Relaxed surfaces of Li6Mn2ON2S (Pc)

Miller indices refer to the conventional cell with roughly a = 10.3 Å, b = 5.2 Å, c = 5.2 Å, beta = 89.0°. A slab's termination, or an adsorbate's site, needn't be the most stable one. Unless it was free, the lattice is the bulk crystal's, which may come from another functional.

A (100) slab (24 Li, 8 Mn, 8 N, 4 O and 4 S atoms), relaxed in r2SCAN with the first 28 atoms held:
48
Lattice="5.1667 0 0 0 5.1484 0 0 0 34.3271" pbc="T T F"
Li 2.164 2.075 12
Li 4.747 3.073 12
Li 4.036 0.216 12.426
Li 1.452 4.932 12.426
N 2.589 1.116 13.664
N 0.006 4.032 13.664
Mn 1.272 2.563 14.474
Mn 3.856 2.585 14.474
Mn 1.264 0.016 14.935
Mn 3.847 5.132 14.935
N 5.13 1.469 15.731
N 2.546 3.68 15.731
Li 3.362 2.077 16.901
Li 0.779 3.072 16.901
Li 4.998 0.412 17.426
Li 2.414 4.737 17.426
O 3.384 0.926 18.398
O 0.801 4.223 18.398
Li 1.97 0.24 19.501
Li 4.553 4.909 19.501
Li 3.945 2.106 19.677
Li 1.362 3.042 19.677
S 0.516 1.284 21.048
S 3.099 3.865 21.048
Li 2.349 2.075 22.286
Li 4.932 3.073 22.286
Li 4.221 0.216 22.712
Li 1.637 4.932 22.712
Li 4.837 0.46 7.332
Li 2.254 4.688 7.332
O 3.27 0.809 8.127
O 0.687 4.34 8.127
Li 1.839 0.268 9.301
Li 3.772 2.104 9.301
Li 1.189 3.044 9.301
Li 4.422 4.881 9.301
S 0.333 1.311 10.756
S 2.916 3.838 10.756
N 2.737 1.1 23.958
N 0.154 4.049 23.958
Mn 1.412 2.565 24.633
Mn 3.995 2.583 24.633
Mn 1.434 0.025 25.317
Mn 4.018 5.123 25.317
N 0.112 1.533 25.941
N 2.695 3.615 25.941
Li 3.77 2.277 26.995
Li 1.187 2.872 26.995

A (010) slab (24 Li, 8 Mn, 8 N, 4 O and 4 S atoms), relaxed in r2SCAN with the first 16 atoms held:
48
Lattice="5.1667 0 0 0.185 10.2859 0 0 0 24.5992" pbc="T T F"
O 0.616 9.006 10.651
N 4.987 4.272 10.842
S 2.729 1.371 11.009
N 2.361 6.34 11.194
Li 0.992 0 11.832
Li 4.562 2.608 11.801
Li 0.594 7.51 11.802
Mn 1.088 5.083 12.311
Mn 3.671 5.083 12.288
Li 3.575 0 12.767
Li 1.979 2.608 12.799
Li 3.177 7.51 12.797
N 4.945 6.34 13.405
S 0.146 1.371 13.59
N 2.404 4.272 13.758
O 3.199 9.006 13.948
Li 1.431 3.221 7.397
Mn 3.713 4.937 7.477
Li 3.476 0.123 7.641
Li 3.253 7.558 7.845
S 0.163 1.438 8.12
N 4.726 6.287 8.384
N 2.431 4.209 8.694
O 3.239 9.075 8.811
Li 4.881 8.055 9.29
Li 3.828 2.89 9.414
Li 1.733 10.142 9.367
Mn 1.011 5.437 9.565
Li 1.272 2.911 9.858
Mn 3.585 5.502 9.867
Li 4.393 10.147 9.927
Li 2.275 8.083 10.184
Li 4.859 8.084 14.415
Li 3.855 2.912 14.74
Mn 1.002 5.502 14.733
Li 1.809 10.147 14.671
Mn 3.595 5.437 15.034
Li 1.244 2.889 15.185
Li 4.316 10.142 15.233
Li 2.298 8.056 15.31
O 0.656 9.074 15.787
N 5.014 4.209 15.905
N 2.144 6.287 16.215
S 2.745 1.438 16.478
Li 0.67 7.558 16.754
Li 0.892 0.122 16.958
Mn 1.131 4.936 17.122
Li 4.015 3.221 17.202

A (100) slab (24 Li, 8 Mn, 8 N, 4 O and 4 S atoms, net moment 1.9 μB), relaxed in r2SCAN with the first 28 atoms held:
48
Lattice="5.1667 0 0 0 5.1484 0 0 0 34.8518" pbc="T T F"
Li 2.164 2.075 12.524
Li 4.747 3.073 12.524
Li 4.036 0.216 12.951
Li 1.452 4.932 12.951
N 2.589 1.116 14.188
N 0.006 4.032 14.188
Mn 1.272 2.563 14.999
Mn 3.856 2.585 14.999
Mn 1.264 0.016 15.459
Mn 3.847 5.132 15.459
N 5.13 1.469 16.256
N 2.546 3.68 16.256
Li 3.362 2.077 17.426
Li 0.779 3.072 17.426
Li 4.998 0.412 17.951
Li 2.414 4.737 17.951
O 3.384 0.926 18.922
O 0.801 4.223 18.922
Li 1.97 0.24 20.026
Li 4.553 4.909 20.026
Li 3.945 2.106 20.202
Li 1.362 3.042 20.202
S 0.516 1.284 21.573
S 3.099 3.865 21.573
Li 2.349 2.075 22.81
Li 4.932 3.073 22.81
Li 4.221 0.216 23.237
Li 1.637 4.932 23.237
Li 0.371 3.174 7.214
Li 1.901 0.323 7.643
Li 4.567 0.52 7.754
O 0.595 4.355 8.521
O 3.153 0.925 8.771
Li 1.29 2.98 9.701
Li 1.805 0.185 9.834
Li 4.362 4.919 9.795
Li 3.77 2.127 9.947
S 0.342 1.302 11.284
S 2.9 3.849 11.306
N 2.744 1.084 24.487
N 0.164 4.025 24.497
Mn 3.985 2.572 25.074
Mn 1.399 2.594 25.541
Mn 3.992 5.144 25.685
Mn 1.414 0.019 25.812
N 5.158 1.411 26.323
N 2.831 3.738 26.32
Li 3.978 2.556 27.498

A (30-2) slab (60 Li, 20 Mn, 20 N, 10 O and 10 S atoms, net moment 1.5 μB), relaxed in r2SCAN with the first 48 atoms held:
120
Lattice="5.1484 0 0 0 25.9819 0 0 0 24.558" pbc="T T F"
Li 3.042 9.229 10.693
Li 2.106 22.22 10.693
Li 0.412 11.947 10.856
Li 4.737 24.938 10.856
O 4.223 10.585 11.03
O 0.926 23.576 11.03
Li 0.216 5.08 11.103
Li 4.932 18.071 11.103
N 4.032 3.406 11.247
S 3.865 7.083 11.231
N 1.116 16.397 11.247
S 1.284 20.074 11.231
Li 0.24 8.998 11.282
Li 4.909 21.988 11.282
Mn 0.016 1.631 11.466
Mn 5.132 14.622 11.466
Mn 2.563 1.99 11.755
Mn 2.585 14.981 11.755
Li 3.073 4.983 11.926
Li 3.072 11.783 11.927
Li 2.075 17.974 11.926
Li 2.077 24.774 11.927
N 3.68 0.217 11.996
N 1.469 13.208 11.996
Li 2.106 7.651 12.738
Li 3.042 20.642 12.738
Li 4.737 10.369 12.901
Li 0.412 23.36 12.901
Li 4.932 3.502 13.148
O 0.926 9.007 13.075
Li 0.216 16.493 13.148
O 4.223 21.998 13.075
N 1.116 1.828 13.292
S 1.284 5.505 13.276
Li 4.909 7.42 13.327
N 4.032 14.819 13.292
S 3.865 18.496 13.276
Li 0.24 20.411 13.327
Mn 5.132 0.053 13.512
Mn 0.016 13.044 13.512
Mn 2.585 0.412 13.8
Mn 2.563 13.403 13.8
Li 2.075 3.405 13.972
Li 2.077 10.205 13.972
N 3.68 11.63 14.041
Li 3.073 16.396 13.972
Li 3.072 23.196 13.972
N 1.469 24.621 14.041
Li 2.162 7.511 7.123
Li 2.22 22.346 7.151
S 1.563 24.609 7.182
Li 4.158 24.924 7.262
Mn 2.955 17.527 7.382
Mn 2.419 4.822 7.655
N 3.516 6.326 7.669
Mn 0.364 17.996 7.707
Li 2.561 1.846 7.794
Mn 4.927 5.043 7.82
N 3.725 3.401 8.056
Li 2.46 14.756 8.084
N 1.476 16.392 8.084
Li 1.855 11.072 8.177
Li 4.598 7.461 8.807
Li 4.837 13.524 8.843
Li 0.591 0.217 8.852
S 1.385 8.913 8.905
S 3.671 21.844 8.985
O 0.885 12.237 9.059
Li 0.199 23.639 9.135
Li 2.792 24.086 9.085
O 4.217 25.191 9.113
N 1.167 4.763 9.208
N 4.07 17.966 9.155
Mn 0.066 3.01 9.333
Li 4.923 10.66 9.28
Li 5.061 19.996 9.285
Mn 5.109 16.145 9.423
Li 2.723 19.562 9.362
Li 2.24 6.553 9.482
Mn 2.639 3.462 9.776
Mn 2.556 16.625 9.792
Li 3.164 0.456 9.933
N 1.503 1.679 9.921
N 3.65 14.74 9.879
Li 2.146 13.221 10.018
Li 0.22 9.029 14.826
Li 4.882 21.982 14.933
Li 4.995 1.95 15.143
Li 2.87 6.269 15.138
O 4.229 7.606 15.189
Li 5.087 18.718 15.211
N 3.916 0.269 15.333
N 1.236 13.126 15.306
O 1.014 20.603 15.346
Li 0.278 6.061 15.409
Li 4.834 14.853 15.416
S 1.279 16.782 15.366
Li 2.522 19.185 15.442
Mn 2.47 11.682 15.588
Mn 5.14 24.722 15.65
Mn 5.086 11.606 15.759
N 3.762 23.358 15.804
Mn 2.536 24.818 15.759
S 3.607 3.712 15.868
N 1.409 10.261 15.864
Li 2.216 21.95 16.007
Li 2.674 8.355 16.104
Li 2.48 1.412 16.282
O 1.647 6.756 16.513
Li 1.905 14.688 16.482
O 3.957 18.762 16.71
N 1.235 25.775 16.687
Li 0.249 7.858 16.756
Li 5.028 20.202 16.838
Li 2.847 17.318 17.033
Li 2.248 5.219 17.155
Li 5.026 17.274 17.195
Li 4.792 0.54 17.259
S 3.887 15.26 17.638
Li 3.785 13.059 17.823

A (30-2) slab (60 Li, 20 Mn, 20 N, 10 O and 10 S atoms, net moment 2 μB), relaxed in r2SCAN with the first 48 atoms held:
120
Lattice="5.1484 0 0 0 25.9819 0 0 0 24.558" pbc="T T F"
Li 3.042 9.229 10.693
Li 2.106 22.22 10.693
Li 0.412 11.947 10.856
Li 4.737 24.938 10.856
O 4.223 10.585 11.03
O 0.926 23.576 11.03
Li 0.216 5.08 11.103
Li 4.932 18.071 11.103
N 4.032 3.406 11.247
S 3.865 7.083 11.231
N 1.116 16.397 11.247
S 1.284 20.074 11.231
Li 0.24 8.998 11.282
Li 4.909 21.988 11.282
Mn 0.016 1.631 11.466
Mn 5.132 14.622 11.466
Mn 2.563 1.99 11.755
Mn 2.585 14.981 11.755
Li 3.073 4.983 11.926
Li 3.072 11.783 11.927
Li 2.075 17.974 11.926
Li 2.077 24.774 11.927
N 3.68 0.217 11.996
N 1.469 13.208 11.996
Li 2.106 7.651 12.738
Li 3.042 20.642 12.738
Li 4.737 10.369 12.901
Li 0.412 23.36 12.901
Li 4.932 3.502 13.148
O 0.926 9.007 13.075
Li 0.216 16.493 13.148
O 4.223 21.998 13.075
N 1.116 1.828 13.292
S 1.284 5.505 13.276
Li 4.909 7.42 13.327
N 4.032 14.819 13.292
S 3.865 18.496 13.276
Li 0.24 20.411 13.327
Mn 5.132 0.053 13.512
Mn 0.016 13.044 13.512
Mn 2.585 0.412 13.8
Mn 2.563 13.403 13.8
Li 2.075 3.405 13.972
Li 2.077 10.205 13.972
N 3.68 11.63 14.041
Li 3.073 16.396 13.972
Li 3.072 23.196 13.972
N 1.469 24.621 14.041
Li 2.162 7.515 7.123
Li 2.222 22.347 7.15
S 1.563 24.609 7.182
Li 4.159 24.926 7.261
Mn 2.957 17.522 7.38
Mn 2.416 4.823 7.654
N 3.513 6.328 7.669
Mn 0.366 17.993 7.707
Li 2.561 1.848 7.794
Mn 4.924 5.045 7.824
N 3.726 3.402 8.056
Li 2.454 14.749 8.086
N 1.477 16.388 8.083
Li 1.857 11.07 8.18
Li 4.594 7.462 8.812
Li 4.839 13.526 8.844
Li 0.593 0.216 8.853
S 1.385 8.914 8.905
S 3.672 21.843 8.985
O 0.889 12.241 9.059
Li 0.2 23.639 9.135
Li 2.793 24.085 9.084
O 4.218 25.192 9.113
N 1.166 4.766 9.205
N 4.071 17.963 9.155
Mn 0.068 3.009 9.332
Li 4.924 10.659 9.281
Li 5.063 19.996 9.284
Mn 5.109 16.146 9.423
Li 2.724 19.561 9.362
Li 2.239 6.555 9.483
Mn 2.64 3.465 9.776
Mn 2.557 16.62 9.79
Li 3.165 0.456 9.933
N 1.505 1.68 9.92
N 3.65 14.736 9.884
Li 2.15 13.22 10.021
Li 0.22 8.942 14.773
Li 4.881 21.979 14.937
Li 4.982 1.957 15.148
Li 2.83 6.263 15.12
O 4.186 7.593 15.156
Li 5.101 18.719 15.205
N 3.913 0.27 15.334
Li 4.861 14.929 15.32
S 1.303 16.786 15.341
O 1.019 20.599 15.347
Li 0.233 6.072 15.432
Mn 5.138 11.487 15.378
N 1.02 13.106 15.363
Li 2.537 19.177 15.447
Mn 5.137 24.722 15.649
N 1.21 10.228 15.839
N 3.76 23.358 15.804
Mn 2.534 24.818 15.759
S 3.585 3.716 15.878
Mn 2.517 11.721 15.929
Li 2.218 21.95 16.008
Li 2.651 8.343 16.079
Li 2.474 1.413 16.285
Li 1.988 14.671 16.409
O 1.613 6.783 16.501
Li 0.257 7.962 16.734
O 3.977 18.743 16.706
N 1.233 25.772 16.688
Li 5.041 20.187 16.844
Li 2.885 17.283 17.013
Li 2.234 5.259 17.162
Li 5.057 17.252 17.181
Li 4.791 0.536 17.265
Li 4.89 13.203 17.283
S 3.933 15.219 17.557

A (10-1) slab (36 Li, 12 Mn, 12 N, 6 O and 6 S atoms), relaxed in r2SCAN with the first 27 atoms held:
72
Lattice="5.1484 0 0 0 11.5948 0 0 0 27.8861" pbc="T T F"
Li 0.24 9.821 11.436
Li 3.072 1.082 11.579
S 3.865 7.927 11.723
Li 0.216 5.933 11.95
N 4.032 4.31 12.387
Li 3.073 5.983 12.778
Li 4.737 11.456 12.788
Mn 0.016 2.602 12.917
Mn 2.563 3.006 13.137
Li 2.106 8.752 13.107
O 0.926 10.147 13.2
N 3.68 1.304 13.687
Li 4.909 8.628 13.727
Li 2.077 11.484 13.871
S 1.284 6.734 14.015
Li 4.932 4.741 14.242
N 1.116 3.118 14.679
Li 2.075 4.791 15.07
Li 0.412 10.264 15.08
Mn 5.132 1.41 15.209
Mn 2.585 1.814 15.429
Li 3.042 7.56 15.398
O 4.223 8.954 15.491
N 1.469 0.111 15.979
Li 0.24 7.436 16.019
Li 3.072 10.292 16.163
S 3.865 5.542 16.307
Li 1.014 0.111 6.944
S 3.626 11.309 7.037
Li 3.089 8.717 7.672
Li 4.549 1.867 8.088
N 3.643 6.58 8.435
Mn 2.518 5.188 8.635
Mn 5.003 5.211 8.58
O 0.92 1 8.699
Li 2.057 2.39 8.809
Li 2.302 11.397 8.885
Li 4.892 11.063 9.049
N 3.71 3.689 9.105
S 1.36 9.286 9.348
Li 4.936 7.57 9.576
Li 2.379 7.25 9.986
N 1.182 5.39 10.051
Li 0.451 1.028 10.496
Mn 0.042 3.706 10.602
Li 3.056 9.924 10.823
Mn 2.641 4.044 10.865
O 4.2 11.349 10.923
N 1.459 2.476 11.485
Li 0.173 3.537 16.551
N 4.068 1.952 16.98
Mn 0.07 0.2 17.43
Li 4.767 9.068 17.361
Li 3.031 3.574 17.521
Mn 2.624 0.733 17.718
Li 2.011 6.251 17.693
O 0.887 7.682 17.765
N 3.751 10.575 18.245
Li 4.795 6.312 18.339
Li 2.107 8.948 18.361
Li 4.985 2.191 18.872
S 1.208 4.29 18.998
N 1.178 0.673 19.136
Li 0.348 7.979 19.7
Mn 0.076 10.664 19.728
Mn 2.598 10.938 19.83
Li 1.966 2.181 20.125
O 4.047 6.753 20.057
Li 2.763 5.527 20.194
N 1.5 9.445 20.208
Li 5.096 5.411 20.72
Li 3.082 8.305 20.709
